Relaxed crystal structures

Gd4MgRu (F-43m), relaxed in r2SCAN:
{"group": "F-43m", "cell": {"a": 13.86}, "sites": [["Gd", "16e", 0.0939, 0.0939, 0.0939], ["Gd", "24f", 0.306, 0, 0], ["Gd", "24g", 0.5601, 0.25, 0.25], ["Mg", "16e", 0.3292, 0.3292, 0.3292], ["Ru", "16e", 0.8868, 0.8868, 0.8868]]}

Gd2RuN3 (Immm), relaxed in r2SCAN:
{"group": "Immm", "cell": {"a": 3.726, "b": 3.398, "c": 12.86}, "sites": [["Gd", "4i", 0, 0, 0.347], ["Ru", "2a", 0, 0, 0], ["N", "4i", 0, 0, 0.1661], ["N", "2b", 0.5, 0, 0]]}

Gd3RuN4 (Pmmm), relaxed in r2SCAN:
{"group": "Pmmm", "cell": {"a": 3.691, "b": 3.425, "c": 8.927}, "sites": [["Ru", "1a", 0, 0, 0], ["N", "1b", 0.5, 0, 0], ["N", "2q", 0, 0, 0.2387], ["Gd", "2t", 0.5, 0.5, 0.2226], ["Gd", "1c", 0, 0, 0.5], ["N", "1h", 0.5, 0.5, 0.5]]}
